Relaxed point defects in Al4SiC4 (P63mc)

Each is one defect in a periodic cell, named by the atoms that it adds and removes. Nearby atoms may have rearranged, and its site needn't be the most stable one. Unless it was free, the lattice is the bulk crystal's, which may come from another functional.

One interstitial Si atom (Al56C56Si15, charge +4), loosely relaxed in r2SCAN:
127
Lattice="-6.5517 -5.674 0 -8.1897 2.837 0 -1.6379 2.837 -21.6897" pbc="T T T"
Al -11.471 -0.939 -19.942
Al -8.194 -0.936 -19.943
Al -13.107 1.899 -19.943
Al -9.832 1.9 -19.948
Al -6.555 1.899 -19.944
Al -3.278 1.899 -19.943
Al -8.193 4.737 -19.949
C -8.19 -2.831 -19.625
C -13.106 0.005 -19.624
C -9.831 0.006 -19.627
C -6.553 0.006 -19.624
C -11.467 2.841 -19.625
C -8.191 2.842 -19.633
C -4.915 2.84 -19.626
Si -8.188 -2.83 -17.768
Si -13.104 0.005 -17.766
Si -9.83 0.005 -17.771
Si -6.551 0.007 -17.766
Si -11.462 2.844 -17.766
Si -8.19 2.843 -17.78
Si -4.912 2.841 -17.769
C -14.738 -0.943 -17.179
C -11.459 -0.942 -17.181
C -8.188 -0.936 -17.184
C -13.096 1.9 -17.18
C -9.815 1.899 -17.18
C -6.549 1.906 -17.18
C -3.266 1.904 -17.18
Al -14.72 -0.987 -15.237
Al -11.468 -0.989 -15.242
Al -8.219 -0.911 -15.244
Al -4.905 -0.943 -15.239
Al -9.787 1.922 -15.236
Al -6.588 1.908 -15.238
Al -3.226 1.911 -15.24
C -13.099 -0.033 -14.252
C -8.198 -2.836 -14.212
C -9.819 -0.009 -14.214
C -6.578 0.015 -14.249
C -3.243 0.016 -14.247
C -8.185 2.837 -14.189
C -4.905 2.844 -14.215
Al -6.61 -1.922 -13.37
Al -11.409 0.91 -13.368
Al -4.916 1.011 -13.365
Al -13.1 -1.895 -13.196
Al -9.827 -1.895 -13.199
Al -8.194 0.939 -13.199
Al -9.827 3.784 -13.197
Si -4.914 -0.948 -11.84
C -6.423 -1.822 -11.361
C -4.921 0.796 -11.353
C -11.59 1.017 -11.356
C -9.825 -1.903 -11.252
C -8.292 0.946 -11.254
C -1.576 1.017 -11.251
C -13.061 -1.987 -11.249
Al -8.113 -2.767 -10.876
Al -9.927 0.015 -10.877
Al -4.883 2.735 -10.876
Al -8.187 2.829 -10.886
Al -13.097 -0.179 -10.7
Al -6.709 0.08 -10.699
Al -3.123 0.085 -10.702
Al -9.826 -1.897 -9.093
Al -13.083 -1.982 -8.965
Al -8.276 0.967 -8.961
Al -1.573 1.002 -8.966
C -11.429 -2.865 -8.725
C -8.182 -2.797 -8.726
Al -6.538 -1.883 -8.684
C -13.106 -0.048 -8.703
C -9.868 -0.023 -8.726
C -6.589 0.023 -8.702
C -3.234 0.018 -8.704
Al -11.482 0.948 -8.696
Al -4.911 0.925 -8.697
C -8.188 2.833 -8.691
Si -4.913 -2.894 -6.804
Si -11.438 -2.814 -6.839
Si -8.222 -2.839 -6.838
Si -9.812 -0.04 -6.839
Si -6.588 0.023 -6.802
Si -3.229 0.016 -6.805
Si -8.186 2.832 -6.831
C -13.097 -1.913 -6.269
C -9.83 -1.898 -6.262
C -6.559 -1.898 -6.319
C -11.467 0.933 -6.319
C -8.209 0.938 -6.271
C -4.913 0.941 -6.319
C -1.632 0.953 -6.27
Al -13.105 -1.903 -4.296
Al -9.833 -1.892 -4.294
Al -6.558 -1.893 -4.321
Al -3.279 -1.893 -4.32
Al -8.204 0.948 -4.297
Al -4.919 0.948 -4.32
Al -1.635 0.953 -4.296
C -11.466 -2.843 -3.372
C -8.185 -2.831 -3.373
C -4.915 -2.833 -3.389
C -9.836 0.005 -3.372
C -6.552 0 -3.389
C -3.279 0.001 -3.389
C -8.191 2.838 -3.366
Al -9.831 -3.782 -2.341
Al -6.548 -3.773 -2.339
Al -11.462 -0.934 -2.341
Al -8.182 -0.946 -2.342
Al -4.911 -0.942 -2.349
Al -1.64 -0.942 -2.339
Al -6.546 1.892 -2.339
C -9.829 -3.775 -0.444
C -6.551 -3.773 -0.442
C -11.467 -0.937 -0.444
C -8.191 -0.937 -0.445
C -4.914 -0.938 -0.45
C -1.64 -0.936 -0.442
C -6.553 1.899 -0.443
Al -11.464 -2.832 -0.082
Al -8.189 -2.833 -0.08
Al -4.912 -2.831 -0.08
Al -9.826 0.005 -0.082
Al -6.549 0.003 -0.082
Al -3.275 0.004 -0.078
Al -8.188 2.843 -0.082

One interstitial Si atom (Al56C56Si15, charge +3, atomic moments summing to 0.4 μB), loosely relaxed in r2SCAN:
127
Lattice="-6.5517 -5.674 0 -8.1897 2.837 0 -1.6379 2.837 -21.6897" pbc="T T T"
Al -11.466 -0.942 -19.941
Al -8.189 -0.939 -19.943
Al -13.103 1.896 -19.938
Al -9.827 1.897 -19.946
Al -6.551 1.896 -19.942
Al -3.273 1.896 -19.942
Al -8.189 4.734 -19.947
C -8.189 -2.832 -19.625
C -13.105 0.003 -19.621
C -9.83 0.004 -19.626
C -6.552 0.005 -19.621
C -11.465 2.841 -19.621
C -8.19 2.841 -19.628
C -4.914 2.839 -19.625
Si -8.192 -2.825 -17.778
Si -13.108 0.007 -17.772
Si -9.834 0.006 -17.778
Si -6.554 0.011 -17.772
Si -11.466 2.845 -17.773
Si -8.193 2.847 -17.783
Si -4.914 2.843 -17.777
C -14.744 -0.94 -17.179
C -11.461 -0.942 -17.183
C -8.19 -0.933 -17.186
C -13.099 1.902 -17.18
C -9.817 1.899 -17.182
C -6.55 1.91 -17.18
C -3.267 1.904 -17.182
Al -11.473 -0.992 -15.25
Al -8.22 -0.906 -15.254
Al -4.906 -0.945 -15.251
Al -14.717 -0.986 -15.245
Al -9.788 1.926 -15.247
Al -6.592 1.905 -15.245
Al -3.222 1.907 -15.249
C -13.1 -0.042 -14.254
C -8.196 -2.829 -14.206
C -9.825 -0.006 -14.207
C -6.584 0.019 -14.249
C -3.236 0.017 -14.249
C -8.186 2.84 -14.18
C -4.904 2.836 -14.21
Al -6.597 -1.913 -13.375
Al -11.425 0.918 -13.372
Al -4.913 0.993 -13.371
Al -13.097 -1.898 -13.203
Al -9.83 -1.894 -13.205
Al -8.197 0.938 -13.207
Al -9.827 3.791 -13.204
Si -4.916 -0.949 -11.85
C -6.421 -1.82 -11.353
C -11.593 1.019 -11.35
C -9.825 -1.902 -11.252
C -4.921 0.792 -11.347
C -8.298 0.947 -11.256
C -1.574 1.021 -11.251
C -13.059 -1.991 -11.25
Al -8.111 -2.763 -10.879
Al -9.932 0.016 -10.88
Al -4.881 2.731 -10.88
Al -8.187 2.829 -10.89
Al -13.096 -0.184 -10.703
Al -6.714 0.081 -10.704
Al -3.119 0.087 -10.705
Al -9.826 -1.896 -9.092
Al -13.083 -1.982 -8.964
Al -8.277 0.967 -8.96
Al -1.572 1.002 -8.965
C -11.429 -2.865 -8.725
C -8.182 -2.798 -8.725
Al -6.538 -1.883 -8.696
C -13.106 -0.049 -8.704
C -9.868 -0.023 -8.724
C -6.59 0.024 -8.705
C -3.233 0.019 -8.705
Al -11.482 0.949 -8.703
Al -4.911 0.925 -8.71
C -8.188 2.833 -8.69
Si -4.911 -2.893 -6.804
Si -11.438 -2.813 -6.838
Si -8.223 -2.841 -6.836
Si -9.811 -0.042 -6.836
Si -6.587 0.021 -6.804
Si -3.23 0.017 -6.805
Si -8.186 2.83 -6.828
C -13.097 -1.913 -6.268
C -9.829 -1.9 -6.259
C -6.559 -1.899 -6.322
C -11.466 0.935 -6.321
C -8.208 0.936 -6.27
C -4.914 0.942 -6.321
C -1.631 0.95 -6.268
Al -13.104 -1.903 -4.289
Al -9.831 -1.893 -4.285
Al -6.556 -1.894 -4.315
Al -3.278 -1.893 -4.314
Al -8.204 0.946 -4.29
Al -4.918 0.948 -4.314
Al -1.634 0.952 -4.289
C -11.464 -2.844 -3.377
C -8.182 -2.831 -3.378
C -4.913 -2.833 -3.396
C -9.836 0.004 -3.378
C -6.55 -0.001 -3.396
C -3.279 0 -3.396
C -8.19 2.836 -3.373
Al -9.828 -3.783 -2.326
Al -6.546 -3.775 -2.325
Al -11.461 -0.935 -2.325
Al -8.181 -0.946 -2.327
Al -4.91 -0.942 -2.334
Al -1.639 -0.942 -2.324
Al -6.545 1.891 -2.324
C -9.827 -3.775 -0.442
C -6.551 -3.773 -0.44
C -11.467 -0.937 -0.439
C -8.19 -0.937 -0.443
C -4.914 -0.938 -0.447
C -1.639 -0.936 -0.44
C -6.552 1.899 -0.44
Al -11.466 -2.83 -0.077
Al -8.191 -2.83 -0.077
Al -4.915 -2.829 -0.076
Al -9.829 0.008 -0.078
Al -6.552 0.006 -0.077
Al -3.279 0.007 -0.076
Al -8.191 2.845 -0.079
